Relaxed structures from a DFT study of a free-standing (011) film of 8 cation layers cut from polar orthorhombic (Pca21) Hf0.5Zr0.5O2; polar axis c, Hf and Zr in alternate planes, in-plane lattice relaxed, with areas as cut, bare, faces named by its polarization as cut

They can include metastable forms, forms that only their symmetry keeps from distorting, and reference structures, such as a clean host or a free molecule. Many lattices were held, and may come from another functional. Learned potentials proposed many of the starting structures, and made any amorphous part.

A film (8 Hf, 32 O and 8 Zr atoms), relaxed in r2SCAN+rVV10 with the lattice free:
48
Lattice="5.3937 -0.0068 0 0.0094 6.7625 0 0 0 27.3" pbc="T T F"
O 2.743 1.452 7.01
O 2.734 4.87 7.009
O 0.22 1.458 7.082
O 0.227 4.871 7.088
Zr 1.539 3.155 7.458
Hf 1.543 6.55 7.481
Hf 4.186 1.464 8.566
Zr 4.181 4.854 8.558
O 3.003 3.148 8.876
O 2.996 6.555 8.906
O 0.199 3.149 9.034
O 0.201 6.559 9.035
O 4.425 1.482 10.753
O 4.436 4.834 10.763
O 1.626 1.482 10.872
O 1.65 4.839 10.86
Hf 0.498 3.167 11.163
Zr 0.517 6.538 11.169
Zr 3.104 1.473 12.384
Hf 3.125 4.844 12.384
O 1.974 3.173 12.685
O 1.999 6.529 12.675
O 4.58 3.168 12.767
O 4.589 6.525 12.779
O 3.451 1.455 14.533
O 3.452 4.86 14.521
O 0.664 1.457 14.615
O 0.648 4.863 14.625
Zr 4.927 3.149 14.917
Hf 4.916 6.542 14.917
Hf 2.14 1.462 16.138
Zr 2.13 4.854 16.13
O 1.012 3.148 16.429
O 0.997 6.553 16.44
O 3.606 3.141 16.548
O 3.605 6.552 16.537
O 2.437 1.481 18.266
O 2.446 4.833 18.265
O 5.028 1.475 18.423
O 5.044 4.831 18.394
Hf 3.845 3.16 18.734
Zr 3.859 6.532 18.742
Zr 1.097 1.475 19.842
Hf 1.104 4.842 19.819
O 2.417 3.173 20.217
O 2.42 6.521 20.212
O 5.288 3.171 20.29
O 5.306 6.516 20.291
